Relaxed structures: amorphous As27Ge18Si11Se22.4Te21.6

A learned potential made each cell by melting and quenching, and set its density. DFT then relaxed only the atoms.

A cell of the glass (As22Ge14Se18Si9Te17), relaxed in r2SCAN-D3:
80
Lattice="13.4156 0 0 0 13.4156 0 0 0 13.4156" pbc="T T T"
As 4.296 13.027 0.093
Si 9.759 6.902 0.297
Se 4.511 8.893 0.36
Ge 12.702 5.19 0.455
Te 11.61 12.528 0.84
Ge 2.899 7.166 0.873
Te 1.872 12.453 0.886
Se 7.398 1.415 1.023
As 7.849 7.939 1.24
Se 11.495 7.08 1.681
Ge 6.024 4.752 2.015
Se 1.501 8.653 2.115
As 3.619 5.259 2.399
As 9.124 9.712 2.377
Te 3.702 1.622 2.622
Te 0.591 4.67 2.796
As 6.251 2.36 2.909
Te 12.891 1.395 3.067
Te 8.087 6.068 3.095
As 7.216 11.116 3.08
Si 1.178 7.013 3.625
Se 13.243 10.916 3.782
Te 5.593 9.321 4.088
Ge 3.586 12.868 4.315
Ge 0.964 13.035 4.34
As 10.402 12.476 4.378
As 3.436 6.714 4.451
Se 9.207 1.145 4.556
As 9.456 8.898 4.7
As 12.832 7.409 5.133
Ge 0.367 2.863 5.168
As 8.489 11.109 5.207
Ge 7.307 7.658 5.264
Si 0.022 9.644 5.628
Te 11.523 3.954 6.15
Se 2.615 5.34 6.325
As 6.216 12.768 6.527
Se 0.178 0.253 6.586
Te 4.084 0.881 6.603
Ge 11.501 12.473 6.628
Ge 8.192 0.877 6.687
Si 1.041 6.922 6.805
Te 2.349 9.225 6.754
Se 7.616 3.145 7.09
As 12.211 10.267 7.564
As 9.996 0.173 8.245
Si 12.602 4.41 8.334
Se 8.971 9.591 8.295
Se 1.057 3.083 8.479
Ge 6.445 9.529 8.53
As 1.029 10.824 8.575
Se 13.373 6.57 8.79
Se 6.489 12.159 8.904
Si 8.806 11.712 9.066
Ge 6.705 3.463 9.259
Te 7.439 5.964 9.445
Se 4.375 3.779 9.558
Se 3.193 8.294 10.108
As 3.852 1.514 10.242
Te 11.091 3.689 10.211
Te 13.236 13.007 10.363
Ge 1.37 1.884 10.529
As 0.985 9.198 10.492
Se 7.599 1.92 10.849
Si 9.411 5.443 10.853
Se 6.66 9.181 10.988
As 11.118 10.415 10.989
Te 3.776 11.826 11.113
Te 10.694 7.588 11.411
Se 9.243 11.792 11.368
Si 4.514 9.417 11.58
Ge 1.056 11.253 12.067
Ge 11.635 0.928 12.205
Te 1.448 6.132 12.46
As 4.003 1.963 12.704
Si 6.343 2.539 12.724
Te 0.488 2.307 12.918
As 6.549 4.916 13.01
As 9.032 4.672 13.084
As 12.286 10.329 13.131

A cell of the glass (As22Ge15Se18Si9Te18), relaxed in r2SCAN-D3:
82
Lattice="13.5336 0 0 0 13.5336 0 0 0 13.5336" pbc="T T T"
Ge 5.448 10.778 0.033
Te 2.028 2.843 0.054
Si 10.318 1.848 0.331
Se 8.033 1.972 0.505
Se 11.805 8.286 0.786
As 1.468 10.12 0.849
Te 4.905 13.122 0.875
As 5.01 4.925 1.219
Ge 5.898 8.839 1.438
Te 8.351 9.605 1.954
Si 12.966 9.776 2.069
Si 2.129 3.671 2.422
Te 7.299 5.435 2.352
Se 11.772 11.725 2.378
As 1.488 0.506 2.511
Si 7.932 3.024 2.538
As 10.854 1.224 2.556
Se 13.444 4.092 2.821
Se 3.299 5.583 2.814
Si 13.063 1.821 3.16
Se 4.581 8.611 3.365
Se 6.428 1.674 3.629
As 10.017 3.282 3.642
As 2.893 1.957 3.868
As 1.931 11.925 3.9
Se 0.018 8.905 4.097
Si 11.194 11.657 4.627
As 7.997 9.896 4.663
Te 4.354 12.585 4.671
Ge 5.508 10.253 4.792
Se 8.921 12.114 4.89
As 11.361 9.285 5.019
Ge 12.911 1.748 5.525
As 9.342 1.903 5.591
Si 7.057 2.407 5.715
Se 6.089 4.467 5.928
As 1.716 2.38 6.044
Ge 0.963 12.365 6.118
As 12.165 13.078 6.363
As 12.134 3.882 6.532
As 2.384 8.397 6.902
Ge 4.61 9.385 6.881
Se 2.303 0.433 7.273
As 9.866 3.544 7.323
Se 6.442 0.93 7.356
Ge 0.929 10.296 7.41
Te 12.042 9.287 7.544
Te 8.319 9.344 7.582
As 7.289 5.41 7.789
Ge 6.228 7.674 7.81
Te 1.573 5.201 8.087
Te 4.831 11.407 8.487
As 13.007 3.83 8.82
Ge 7.35 1.962 9.343
As 9.849 2.142 9.394
Te 11.335 5.843 9.433
As 2.682 8.471 9.396
Se 9.856 12.125 9.43
As 0.672 7.107 9.649
Se 13.299 0.444 9.707
Ge 6.828 10.097 9.718
Si 6.519 4.237 9.792
As 1.473 10.651 9.778
Si 11.247 0.256 10.243
Se 6.122 7.875 10.172
Te 4.212 4.389 10.721
Se 3.385 0.899 10.845
Te 12.671 9.901 10.842
Ge 10.158 4.091 10.91
Se 6.69 0.341 10.995
Ge 8.721 12.722 11.442
Te 7.917 5.037 11.719
Se 3.903 10.484 11.843
Te 1.175 6.354 12.124
Te 7.909 10.356 12.285
Ge 3.195 12.717 12.423
As 10.728 13.443 12.548
Ge 4.532 2.36 12.585
Ge 0.166 8.62 12.856
Te 11.64 3.798 13.015
Te 0.749 12.301 13.17
Te 5.031 7.049 13.265

A cell of the glass (As22Ge15Se18Si9Te17), relaxed in r2SCAN-D3:
81
Lattice="13.4645 0 0 0 13.4645 0 0 0 13.4645" pbc="T T T"
As 3.527 13.46 0.109
As 6.001 6.654 0.291
Si 12.174 11.876 0.286
Ge 13.317 6.362 0.696
Se 12.244 4.076 0.881
As 1.899 1.586 1.125
Si 3.764 6.946 1.137
As 9.647 9.393 1.181
Ge 8.564 1.03 1.347
Se 8.28 3.549 1.586
As 2.128 5.284 1.581
Se 2.803 11.779 1.696
Te 10.33 6.991 2.035
Se 10.92 1.009 2.235
Ge 5.807 9.665 2.197
As 11.521 10.656 2.277
Te 5.547 1.048 2.634
As 7.856 6.792 2.983
Ge 4.805 11.873 3.004
Se 4.324 7.991 3.179
As 8.054 9.261 3.168
Si 10.685 12.556 3.446
Te 0.66 0.216 4.211
Se 13.441 3.999 4.151
Te 0.214 7.88 4.363
Te 8.367 12.291 4.388
As 3.818 1.797 4.587
Ge 7.418 1.327 4.691
Te 4.628 4.295 4.665
Se 9.378 4.066 5.019
Se 12.209 12.324 5.214
Ge 8.753 6.381 5.265
Ge 11.129 7.449 5.291
Ge 4.389 11.633 5.459
Si 0.217 2.288 5.586
Ge 0.697 5.691 5.661
Te 6.261 9.807 5.907
Te 5.388 0.58 6.406
Te 2.081 10.422 6.434
Te 10.34 9.646 6.479
Ge 2.854 4.723 6.608
Se 11.807 1.845 6.847
Si 10.632 3.794 6.893
Se 1.939 2.552 7.095
As 4.819 7.8 7.117
Ge 7.102 6.643 7.276
Te 12.077 5.88 7.442
As 0.901 8.399 7.823
Te 8.813 0.828 8.188
Ge 12.223 9.558 8.287
Se 3.68 5.546 8.57
As 7.251 4.356 8.737
As 5.721 10.977 8.769
Ge 3.178 11.136 8.754
As 9.486 3.255 8.948
As 7.856 7.952 9.229
Se 12.539 11.724 9.256
As 5.431 8.596 9.455
Te 2.564 0.057 9.693
As 5.718 2.697 9.87
Te 2.056 9.105 10.018
Se 11.159 8.61 10.242
Ge 7.323 0.826 10.337
Si 7.418 5.984 10.495
Si 11.862 10.568 11.094
Te 6.395 11.997 11.189
Se 12.992 1.856 11.406
Te 0.026 5.974 11.442
As 5.258 5.848 11.541
Se 9.153 5.571 11.931
As 2.063 12.309 11.928
Te 9.197 1.597 12.082
As 5.759 3.534 12.171
Se 10.398 11.904 12.25
Si 0.121 3.754 12.566
Si 8.067 3.751 12.81
Se 13.299 10.079 12.8
Ge 0.335 0.308 13.064
As 2.399 3.579 13.233
Se 3.243 8.652 13.156
As 5.611 9.069 13.207

A cell of the glass (As22Ge15Se19Si9Te18), relaxed in r2SCAN-D3:
83
Lattice="13.5928 0 0 0 13.5928 0 0 0 13.5928" pbc="T T T"
Te 3.354 13.403 0.185
Se 10.348 0.543 0.297
Se 11.258 3.959 0.743
As 0.053 4.365 0.938
As 4.823 6.644 1.301
Te 0.832 10.171 1.358
Te 7.004 12.376 1.393
Se 8.016 4.382 1.757
Te 0.171 0.608 1.904
Se 3.133 3.337 1.865
Te 10.62 10.508 1.987
As 10.053 5.65 2.078
Se 4.592 8.628 2.703
As 0.908 2.929 2.816
Si 6.58 5.876 2.836
Si 3.619 5.338 2.93
Ge 2.24 8.625 2.955
Si 8.741 11.795 3.11
As 1.481 6.34 3.445
Se 7.738 7.601 3.671
Ge 0.945 12.433 3.776
Se 7.704 1.509 4.26
As 9.69 0.041 4.37
Se 11.711 8.263 4.419
Se 11.279 3.122 4.532
As 5.277 4.988 4.586
As 12.215 11.873 4.579
Se 5.656 11.981 4.819
As 7.668 10.658 4.955
Ge 8.946 3.777 5.155
Ge 5.759 7.443 5.391
Te 1.863 9.576 5.441
Si 12.726 9.783 5.575
Si 6.285 0.384 5.756
As 2.098 6.91 5.813
Se 4.363 1.526 5.987
Si 12.429 2.122 6.192
Te 13.53 13.392 6.284
Se 0.916 3.112 6.35
As 9.142 12.188 6.357
As 13.384 6.512 6.568
Se 7.219 6.268 7.106
Se 7.572 13.488 7.582
Te 8.881 3.366 7.825
Si 0.345 4.65 7.922
Se 12.464 9.995 7.862
Se 4.115 4.477 8.12
Se 3.787 12.029 8.128
Ge 11.216 2.332 8.287
Te 10.677 6.062 8.348
Se 7.135 9.834 8.308
Ge 4.456 1.872 8.482
Ge 13.02 7.78 8.641
As 3.853 8.174 8.789
Si 7.104 7.616 8.892
Te 1.857 1.468 9.306
Ge 2.142 5.136 9.339
Ge 4.975 10.327 9.278
As 12.205 4.255 9.541
Te 11.25 0.273 9.822
As 5.754 4.795 9.909
Ge 1.726 7.533 9.91
Ge 2.803 12.844 10.147
Ge 9.001 6.962 10.199
As 5.345 7.196 10.473
As 9.892 9.079 11.088
Te 1.001 11.257 11.192
As 5.814 11.127 11.464
Te 8.499 2.91 11.581
As 4.73 13.346 11.588
Ge 2.446 4.501 11.656
Se 4.729 3.753 11.833
Ge 11.067 2.115 11.853
As 8.217 5.46 12.018
Te 11.839 7.898 12.405
Te 0.7 2.792 12.491
Te 1.799 6.895 12.48
Te 4.406 9.555 12.913
As 8.492 12.866 12.923
Te 8.106 8.784 13.016
Si 2.471 11.113 13.244
As 10.688 11.786 13.3
Ge 9.741 6.741 13.487

A cell of the glass (As22Ge14Se18Si9Te17), relaxed in r2SCAN-D3:
80
Lattice="13.4156 0 0 0 13.4156 0 0 0 13.4156" pbc="T T T"
As 1.433 1.731 0.069
Ge 10.474 3 0.404
Se 2.889 12.24 0.54
Ge 8.007 5.47 0.693
As 8.549 9.44 1.009
Se 6.558 13.082 0.967
Se 12.839 11.848 1.058
Si 4.403 0.421 1.161
As 6.363 10.572 1.509
Te 8.01 3.067 1.622
Te 13.18 6.905 1.632
Si 0.112 4.371 1.668
Si 10.705 12.018 1.946
As 7.206 7.582 2.035
Se 11.853 3.18 2.517
As 3.743 8.353 2.593
As 2.116 3.83 2.831
Se 9.947 10.077 2.896
Se 4.124 0.943 3.361
Se 10.661 0.213 3.481
As 1.738 1.455 3.499
Te 4.601 6.025 3.505
Ge 1.529 7.528 3.479
As 3.955 10.466 3.886
Ge 6.48 10.73 3.98
As 8.336 7.195 4.197
Ge 1.481 5.298 4.653
Te 13.13 9.071 4.809
Se 6.676 3.516 4.952
Si 6.559 5.819 5.101
Te 7.184 12.955 5.093
Se 12.6 5.265 5.408
Ge 9.787 12.318 5.429
As 7.045 8.863 5.495
Ge 1.973 1.17 6.019
Se 3.531 9.804 6.124
Te 0.154 12.741 6.404
Se 2.818 4.472 6.473
Ge 1.297 10.398 6.519
Si 13.087 7.153 6.609
Te 4.343 0.324 6.779
Te 10.197 1.201 7.081
Te 9.568 4.917 7.077
As 8.943 9.069 7.101
Ge 7.371 3.509 7.248
As 5.864 6.649 7.276
As 1.057 3.05 7.362
Si 8.189 6.903 7.858
As 1.742 7.182 7.9
As 7.837 1.333 8.258
As 11.538 7.388 8.416
As 5.578 4.547 8.534
Se 5.65 10.313 8.619
Ge 11.045 12.428 8.627
As 1.299 9.447 8.757
As 12.279 9.681 8.993
Si 7.881 10.009 9.092
Ge 3.625 0.253 9.258
Te 2.347 2.662 9.64
Te 0.057 6.017 9.567
Se 8.899 11.919 9.856
As 8.793 6.648 10.103
As 1.909 12.189 10.233
Te 3.689 6.692 10.316
Ge 7.114 4.868 10.406
Ge 5.293 8.676 10.37
Te 8.251 2.479 10.62
Se 5.287 13.328 10.933
Te 11.839 0.603 11.001
As 7.658 8.607 11.054
Ge 1.042 0.859 11.168
Te 12.42 9.645 11.625
Si 3.707 11.89 11.804
Se 4.319 9.795 12.275
Si 11.692 11.897 12.498
Te 5.865 5.656 12.554
Se 0.57 3.901 12.855
Te 10.385 5.675 13.144
Se 9.612 12.356 13.329
Se 3.8 2.302 13.36

A cell of the glass (As22Ge15Se18Si9Te18), relaxed in r2SCAN-D3:
82
Lattice="13.5336 0 0 0 13.5336 0 0 0 13.5336" pbc="T T T"
Se 10.834 1.189 0.047
Te 1.393 3.374 0.128
As 1.075 7.498 0.134
Ge 12.153 11.116 0.11
Te 0.392 13.186 0.385
Si 5.79 6.458 0.654
As 8.826 8.725 0.652
Ge 4.382 12.803 0.785
Ge 10.589 3.431 1.13
Te 2.434 10.943 1.321
Se 10.914 7.886 1.502
Se 6.516 12.04 1.568
Ge 12.997 3.131 1.856
Te 5.141 8.618 1.865
Si 11.053 0.157 2.062
Ge 7.159 0.733 2.069
Se 10.89 11.425 2.131
As 5.984 4.666 2.214
As 3.58 1.098 2.303
As 13.281 0.762 2.798
Se 0.109 5.048 3.272
As 7.968 5.465 3.427
Se 5.549 1.547 3.632
Se 4.077 5.222 3.565
Te 9.191 0.838 3.655
As 1.511 11.411 3.748
Si 4.813 7.348 4.026
Si 3.084 13.183 4.149
As 4.977 11.878 4.893
Se 11.715 2.439 5.075
Si 12.468 4.619 5.148
As 6.947 7.226 5.106
Se 3.039 8.172 5.236
Si 3.089 10.484 5.309
Te 7.777 3.685 5.375
Se 2.228 1.158 5.627
Se 10.775 6.103 5.667
As 6.215 5.493 6.749
Te 6.931 9.49 6.768
As 0.4 4.484 7.019
Si 9.556 4.707 7.071
Se 1.931 11.114 7.22
Si 5.139 12.656 7.158
Si 12.462 2.615 7.259
Ge 2.889 13.349 7.514
Te 6.886 0.888 7.669
Te 0.233 8.196 7.938
Te 11.06 10.772 7.865
As 13.121 0.458 7.999
Te 3.608 3.497 8.287
As 8.019 6.075 8.336
Te 10.596 13.437 8.414
As 5.446 10.74 8.552
As 10.734 3.378 8.654
As 12.457 5.538 8.739
Te 4.173 7.186 8.67
Ge 2.611 1.38 9.446
Ge 5.672 2.424 9.465
As 7.533 11.63 9.528
Ge 1.85 7.104 9.699
Ge 12.53 9.718 9.735
Te 7.456 4.245 10.165
As 0.864 4.928 10.223
Te 0.186 1.388 10.374
Se 7.881 9.362 10.397
Te 0.972 10.975 10.919
Ge 5.558 7.288 11.008
As 11.446 8.033 11.191
As 4.142 1.645 11.337
Se 7.791 0.875 11.624
Ge 2.049 8.645 11.64
As 6.743 12.279 11.805
As 4.276 12.784 11.795
Ge 9.647 9.524 11.935
Se 10.574 11.727 11.937
Se 4.293 9.316 11.953
Te 11.172 4.839 12.472
Ge 0.175 5.397 12.534
Se 4.38 5.667 12.61
Se 7.908 6.672 13.251
Ge 12.468 8.592 13.354
Te 6.807 2.304 13.526
